Relaxed structures: monolayer Sb2Te3 on Ag(100)

The learned potential PET-MAD placed the sheet on the contact. DFT then relaxed the sheet and the contact's outer planes.

The sheet on a slab of the contact (Ag75Sb16Te24), relaxed in r2SCAN+rVV10:
115
Lattice="8.5266 0 0 0 14.7685 0 0 0 32.2234" pbc="T T F"
Ag 0 0 7.055
Ag 2.842 0 7.055
Ag 5.684 0 7.055
Ag 0 2.954 7.055
Ag 2.842 2.954 7.055
Ag 5.684 2.954 7.055
Ag 0 5.907 7.055
Ag 2.842 5.907 7.055
Ag 5.684 5.907 7.055
Ag 0 8.861 7.055
Ag 2.842 8.861 7.055
Ag 5.684 8.861 7.055
Ag 0 11.815 7.055
Ag 2.842 11.815 7.055
Ag 5.684 11.815 7.055
Ag 1.421 1.477 9.049
Ag 4.263 1.477 9.049
Ag 7.106 1.477 9.049
Ag 1.421 4.431 9.049
Ag 4.263 4.431 9.049
Ag 7.106 4.431 9.049
Ag 1.421 7.384 9.049
Ag 4.263 7.384 9.049
Ag 7.106 7.384 9.049
Ag 1.421 10.338 9.049
Ag 4.263 10.338 9.049
Ag 7.106 10.338 9.049
Ag 1.421 13.292 9.049
Ag 4.263 13.292 9.049
Ag 7.106 13.292 9.049
Ag 0 0 11.089
Ag 2.842 0 11.089
Ag 5.684 0 11.089
Ag 0 2.954 11.089
Ag 2.842 2.954 11.089
Ag 5.684 2.954 11.089
Ag 0 5.907 11.089
Ag 2.842 5.907 11.089
Ag 5.684 5.907 11.089
Ag 0 8.861 11.089
Ag 2.842 8.861 11.089
Ag 5.684 8.861 11.089
Ag 0 11.815 11.089
Ag 2.842 11.815 11.089
Ag 5.684 11.815 11.089
Ag 1.421 1.477 13.132
Ag 4.263 1.477 13.132
Ag 7.106 1.477 13.132
Ag 1.421 4.431 13.132
Ag 4.263 4.431 13.132
Ag 7.106 4.431 13.132
Ag 1.421 7.384 13.132
Ag 4.263 7.384 13.132
Ag 7.106 7.384 13.132
Ag 1.421 10.338 13.132
Ag 4.263 10.338 13.132
Ag 7.106 10.338 13.132
Ag 1.421 13.292 13.132
Ag 4.263 13.292 13.132
Ag 7.106 13.292 13.132
Ag 5.686 5.945 15.13
Ag 0.007 8.878 15.106
Ag 2.829 8.878 15.109
Ag 5.685 11.81 15.094
Ag 0.009 14.738 15.124
Ag 2.828 14.738 15.126
Ag 5.684 0 15.178
Ag 2.85 2.947 15.175
Ag 5.685 2.945 15.167
Ag 8.52 2.948 15.176
Ag 2.853 5.929 15.162
Ag 8.52 5.926 15.166
Ag 5.683 8.863 15.185
Ag 2.861 11.805 15.151
Ag 8.512 11.806 15.158
Te 1.454 4.606 17.471
Te 3.621 0.952 17.681
Te 7.831 0.957 17.697
Te 5.724 4.644 17.698
Te 3.623 8.346 17.748
Te 1.456 12.011 17.699
Te 7.83 8.348 17.763
Te 5.726 12.049 17.844
Sb 1.463 2.15 19.416
Sb 3.566 5.823 19.421
Sb 7.879 5.827 19.435
Sb 1.464 9.565 19.452
Sb 3.576 13.305 19.496
Sb 7.871 13.308 19.509
Sb 5.722 2.195 19.576
Sb 5.724 9.593 19.573
Te 3.59 3.41 21.439
Te 7.859 3.405 21.435
Te 5.723 7.052 21.417
Te 5.723 14.492 21.44
Te 1.46 7.087 21.468
Te 3.588 10.806 21.489
Te 7.862 10.803 21.486
Te 1.461 14.535 21.466
Sb 5.724 4.622 23.438
Sb 3.593 8.335 23.422
Sb 7.855 8.329 23.417
Sb 3.589 0.957 23.505
Sb 7.86 0.952 23.501
Sb 1.461 4.678 23.498
Sb 1.461 12.047 23.5
Sb 5.724 11.998 23.472
Te 3.595 5.861 25.149
Te 1.46 9.551 25.128
Te 5.724 9.556 25.145
Te 1.46 2.17 25.18
Te 5.724 2.18 25.179
Te 7.853 5.862 25.15
Te 3.594 13.264 25.177
Te 7.855 13.264 25.178

The sheet on a slab of the contact (Ag90Sb16Te24), relaxed in r2SCAN+rVV10:
130
Lattice="8.5266 0 0 0 14.7685 0 0 0 34.2823" pbc="T T F"
Ag 1.421 1.477 7.086
Ag 4.263 1.477 7.086
Ag 7.106 1.477 7.086
Ag 1.421 4.431 7.086
Ag 4.263 4.431 7.086
Ag 7.106 4.431 7.086
Ag 1.421 7.384 7.086
Ag 4.263 7.384 7.086
Ag 7.106 7.384 7.086
Ag 1.421 10.338 7.086
Ag 4.263 10.338 7.086
Ag 7.106 10.338 7.086
Ag 1.421 13.292 7.086
Ag 4.263 13.292 7.086
Ag 7.106 13.292 7.086
Ag 0 0 9.08
Ag 2.842 0 9.08
Ag 5.684 0 9.08
Ag 0 2.954 9.08
Ag 2.842 2.954 9.08
Ag 5.684 2.954 9.08
Ag 0 5.907 9.08
Ag 2.842 5.907 9.08
Ag 5.684 5.907 9.08
Ag 0 8.861 9.08
Ag 2.842 8.861 9.08
Ag 5.684 8.861 9.08
Ag 0 11.815 9.08
Ag 2.842 11.815 9.08
Ag 5.684 11.815 9.08
Ag 1.421 1.477 11.114
Ag 4.263 1.477 11.114
Ag 7.106 1.477 11.114
Ag 1.421 4.431 11.114
Ag 4.263 4.431 11.114
Ag 7.106 4.431 11.114
Ag 1.421 7.384 11.114
Ag 4.263 7.384 11.114
Ag 7.106 7.384 11.114
Ag 1.421 10.338 11.114
Ag 4.263 10.338 11.114
Ag 7.106 10.338 11.114
Ag 1.421 13.292 11.114
Ag 4.263 13.292 11.114
Ag 7.106 13.292 11.114
Ag 0 0 13.145
Ag 2.842 0 13.145
Ag 5.684 0 13.145
Ag 0 2.954 13.145
Ag 2.842 2.954 13.145
Ag 5.684 2.954 13.145
Ag 0 5.907 13.145
Ag 2.842 5.907 13.145
Ag 5.684 5.907 13.145
Ag 0 8.861 13.145
Ag 2.842 8.861 13.145
Ag 5.684 8.861 13.145
Ag 0 11.815 13.145
Ag 2.842 11.815 13.145
Ag 5.684 11.815 13.145
Ag 1.421 1.477 15.182
Ag 4.263 1.477 15.182
Ag 7.106 1.477 15.182
Ag 1.421 4.431 15.182
Ag 4.263 4.431 15.182
Ag 7.106 4.431 15.182
Ag 1.421 7.384 15.182
Ag 4.263 7.384 15.182
Ag 7.106 7.384 15.182
Ag 1.421 10.338 15.182
Ag 4.263 10.338 15.182
Ag 7.106 10.338 15.182
Ag 1.421 13.292 15.182
Ag 4.263 13.292 15.182
Ag 7.106 13.292 15.182
Ag 5.685 11.805 17.141
Ag 2.852 2.946 17.23
Ag 5.685 2.942 17.218
Ag 8.519 2.947 17.231
Ag 2.854 5.941 17.213
Ag 8.52 5.937 17.218
Ag 5.687 5.958 17.181
Ag 0.007 8.884 17.153
Ag 2.828 8.884 17.156
Ag 5.683 8.869 17.24
Ag 2.863 11.8 17.201
Ag 8.51 11.8 17.208
Ag 0.011 14.726 17.172
Ag 2.827 14.726 17.173
Ag 5.684 14.76 17.234
Te 1.452 4.598 19.483
Te 3.626 0.958 19.704
Te 7.826 0.962 19.722
Te 5.723 4.637 19.725
Te 1.455 12.013 19.735
Te 3.627 8.337 19.779
Te 7.826 8.339 19.794
Te 5.726 12.05 19.882
Sb 1.463 2.146 21.44
Sb 3.566 5.815 21.452
Sb 7.879 5.82 21.468
Sb 1.464 9.559 21.483
Sb 3.576 13.307 21.533
Sb 7.871 13.31 21.547
Sb 5.722 2.195 21.615
Sb 5.724 9.595 21.61
Te 5.722 7.048 23.445
Te 3.589 3.405 23.469
Te 7.859 3.401 23.465
Te 1.46 7.081 23.485
Te 3.585 10.806 23.511
Te 7.865 10.803 23.509
Te 1.461 14.539 23.491
Te 5.722 14.491 23.478
Sb 3.592 8.338 25.446
Sb 7.855 8.333 25.441
Sb 3.589 0.962 25.538
Sb 7.859 0.957 25.534
Sb 5.724 4.629 25.464
Sb 1.461 4.682 25.526
Sb 5.724 12.002 25.499
Sb 1.461 12.051 25.525
Te 1.46 2.174 27.217
Te 5.724 2.178 27.212
Te 3.592 5.864 27.18
Te 7.855 5.863 27.181
Te 5.724 9.544 27.169
Te 1.46 9.559 27.158
Te 3.596 13.257 27.209
Te 7.853 13.256 27.21
